Relaxed crystal structures

Cs2PdI6 (I4/mmm), relaxed in HSEsol:
{"group": "I4/mmm", "cell": {"a": 8.935, "c": 9.112}, "sites": [["Cs", "4d", 0, 0.5, 0.25], ["Pd", "2a", 0, 0, 0], ["I", "4e", 0, 0, 0.3484], ["I", "8h", 0.2061, 0.2061, 0]]}

Cs7SrPd4I24 (Fmm2), relaxed in HSEsol:
{"group": "Fmm2", "cell": {"a": 17.563, "b": 17.623, "c": 18.422}, "sites": [["Cs", "4a", 0, 0, 0], ["Cs", "4a", 0, 0, 0.2419], ["Cs", "4a", 0, 0, 0.4848], ["Cs", "8b", 0.25, 0.25, 0.2411], ["Cs", "8b", 0.25, 0.25, 0.4905], ["Sr", "4a", 0, 0, 0.7438], ["Pd", "8c", 0, 0.2304, 0.8644], ["Pd", "8d", 0.2319, 0, 0.6227], ["I", "8c", 0, 0.2281, 0.1809], ["I", "8c", 0, 0.2339, 0.031], ["I", "8d", 0.227, 0, 0.4545], ["I", "8d", 0.2334, 0, 0.2924], ["I", "16e", 0.1022, 0.1629, 0.3651], ["I", "16e", 0.1034, 0.1249, 0.8556], ["I", "16e", 0.125, 0.1027, 0.6327], ["I", "16e", 0.1617, 0.1026, 0.1155]]}

Cs7MgPd4I24 (Cm), relaxed in r2SCAN:
{"group": "Cm", "cell": {"a": 18.607, "b": 16.842, "c": 13.098, "beta": 132.47}, "sites": [["Cs", "2a", 0, 0, 0], ["Cs", "2a", 0.2392, 0, 0.0007], ["Cs", "2a", 0.5132, 0, 0.0076], ["Cs", "4b", 0.0133, 0.2566, 0.5215], ["Cs", "4b", 0.2293, 0.2492, 0.4898], ["Mg", "2a", 0.8851, 0, 0.2596], ["Pd", "2a", 0.3686, 0, 0.4978], ["Pd", "2a", 0.862, 0, 0.4953], ["Pd", "4b", 0.356, 0.2592, 0.9972], ["I", "2a", 0.0524, 0, 0.5345], ["I", "2a", 0.2197, 0, 0.5063], ["I", "2a", 0.5221, 0, 0.4897], ["I", "2a", 0.6898, 0, 0.4738], ["I", "4b", 0.0469, 0.2482, 0.0015], ["I", "4b", 0.1956, 0.2471, 0.9861], ["I", "4b", 0.2627, 0.3685, 0.8009], ["I", "4b", 0.2729, 0.1117, 0.2991], ["I", "4b", 0.278, 0.148, 0.8072], ["I", "4b", 0.2821, 0.3904, 0.2929], ["I", "4b", 0.4511, 0.3899, 0.6912], ["I", "4b", 0.4556, 0.372, 0.1977], ["I", "4b", 0.4625, 0.149, 0.1944], ["I", "4b", 0.4627, 0.1108, 0.6963]]}

Cs7CaPd4I24 (Cm), relaxed in HSEsol:
{"group": "Cm", "cell": {"a": 18.087, "b": 17.187, "c": 12.802, "beta": 134.19}, "sites": [["Cs", "2a", 0, 0, 0], ["Cs", "2a", 0.219, 0, 0.9504], ["Cs", "2a", 0.5021, 0, 0.0025], ["Cs", "4b", 0.2184, 0.2533, 0.4556], ["Cs", "4b", 0.4921, 0.2582, 0.4821], ["Ca", "2a", 0.6441, 0, 0.7777], ["Pd", "2a", 0.3645, 0, 0.4882], ["Pd", "2a", 0.8599, 0, 0.4747], ["Pd", "4b", 0.3546, 0.2576, 0.9764], ["I", "2a", 0.0314, 0, 0.4943], ["I", "2a", 0.2004, 0, 0.4903], ["I", "2a", 0.5176, 0, 0.4573], ["I", "2a", 0.6933, 0, 0.4559], ["I", "4b", 0.0344, 0.2459, 0.988], ["I", "4b", 0.1874, 0.2442, 0.9855], ["I", "4b", 0.2557, 0.3648, 0.7722], ["I", "4b", 0.2643, 0.1061, 0.2851], ["I", "4b", 0.2647, 0.1503, 0.7756], ["I", "4b", 0.265, 0.3935, 0.2705], ["I", "4b", 0.4484, 0.3643, 0.1772], ["I", "4b", 0.4519, 0.15, 0.1741], ["I", "4b", 0.4547, 0.3924, 0.679], ["I", "4b", 0.4723, 0.1077, 0.6941]]}

Cs7MnPd4I24 (Cm), relaxed in HSEsol:
{"group": "Cm", "cell": {"a": 18.078, "b": 16.67, "c": 12.842, "beta": 132.67}, "sites": [["Cs", "2a", 0, 0, 0], ["Cs", "2a", 0.2581, 0, 0.0299], ["Cs", "2a", 0.5157, 0, 0.0122], ["Cs", "4b", 0.0173, 0.2568, 0.5259], ["Cs", "4b", 0.244, 0.2477, 0.5143], ["Mn", "2a", 0.891, 0, 0.2661], ["Pd", "2a", 0.3776, 0, 0.5114], ["Pd", "2a", 0.8711, 0, 0.5031], ["Pd", "4b", 0.3689, 0.2607, 0.0119], ["I", "2a", 0.0609, 0, 0.5439], ["I", "2a", 0.2289, 0, 0.5265], ["I", "2a", 0.5321, 0, 0.4971], ["I", "2a", 0.6987, 0, 0.4882], ["I", "4b", 0.0476, 0.2478, 0.0118], ["I", "4b", 0.1945, 0.2449, 0.9973], ["I", "4b", 0.2673, 0.3676, 0.8119], ["I", "4b", 0.2786, 0.1108, 0.3124], ["I", "4b", 0.2833, 0.1487, 0.8222], ["I", "4b", 0.2869, 0.3912, 0.2999], ["I", "4b", 0.4627, 0.3908, 0.7008], ["I", "4b", 0.466, 0.3731, 0.2103], ["I", "4b", 0.4759, 0.1097, 0.7105], ["I", "4b", 0.4763, 0.152, 0.2103]]}

Cs7NaPd4I24 (Cm), relaxed in HSEsol:
{"group": "Cm", "cell": {"a": 18.014, "b": 17.534, "c": 12.797, "beta": 134.48}, "sites": [["Cs", "2a", 0, 0, 0], ["Cs", "2a", 0.2374, 0, 0.9745], ["Cs", "2a", 0.5092, 0, 0.9982], ["Cs", "4b", 0.2359, 0.2506, 0.4755], ["Cs", "4b", 0.4987, 0.2535, 0.4899], ["Na", "2a", 0.669, 0, 0.8126], ["Pd", "2a", 0.3743, 0, 0.4939], ["Pd", "2a", 0.8713, 0, 0.4942], ["Pd", "4b", 0.363, 0.2537, 0.9795], ["I", "2a", 0.0423, 0, 0.4837], ["I", "2a", 0.1918, 0, 0.4776], ["I", "2a", 0.5347, 0, 0.4614], ["I", "2a", 0.6915, 0, 0.4659], ["I", "4b", 0.0472, 0.2498, 0.9996], ["I", "4b", 0.1996, 0.2486, 0.9987], ["I", "4b", 0.2626, 0.3591, 0.7767], ["I", "4b", 0.2692, 0.1477, 0.7788], ["I", "4b", 0.2731, 0.1039, 0.2908], ["I", "4b", 0.2755, 0.396, 0.2913], ["I", "4b", 0.4574, 0.3577, 0.1816], ["I", "4b", 0.4641, 0.1491, 0.181], ["I", "4b", 0.4709, 0.3946, 0.6965], ["I", "4b", 0.4786, 0.1052, 0.6969]]}

Cs7KPd4I24 (I-42m), relaxed in HSEsol:
{"group": "I-42m", "cell": {"a": 12.605, "c": 18.05}, "sites": [["Cs", "2a", 0, 0, 0], ["Cs", "4c", 0, 0.5, 0], ["Cs", "4d", 0, 0.5, 0.25], ["Cs", "4e", 0, 0, 0.249], ["K", "2b", 0, 0, 0.5], ["Pd", "8i", 0.2443, 0.2443, 0.3767], ["I", "8i", 0.243, 0.243, 0.0516], ["I", "8i", 0.2442, 0.2442, 0.2041], ["I", "16j", 0.0378, 0.2437, 0.3801], ["I", "16j", 0.0491, 0.2541, 0.8753]]}

Cs7RbPd4I24 (Fmm2), relaxed in HSEsol:
{"group": "Fmm2", "cell": {"a": 17.726, "b": 17.967, "c": 18.074}, "sites": [["Cs", "4a", 0, 0, 0], ["Cs", "4a", 0, 0, 0.2486], ["Cs", "4a", 0, 0, 0.4998], ["Cs", "8b", 0.25, 0.25, 0.25], ["Cs", "8b", 0.25, 0.25, 0.4984], ["Rb", "4a", 0, 0, 0.7486], ["Pd", "8c", 0, 0.2476, 0.6257], ["Pd", "8d", 0.2476, 0, 0.8726], ["I", "8c", 0, 0.2477, 0.2985], ["I", "8c", 0, 0.2481, 0.4509], ["I", "8d", 0.2469, 0, 0.1997], ["I", "8d", 0.2477, 0, 0.0474], ["I", "16e", 0.1035, 0.1448, 0.6273], ["I", "16e", 0.1036, 0.1495, 0.1243], ["I", "16e", 0.1435, 0.1022, 0.8709], ["I", "16e", 0.1482, 0.1023, 0.374]]}
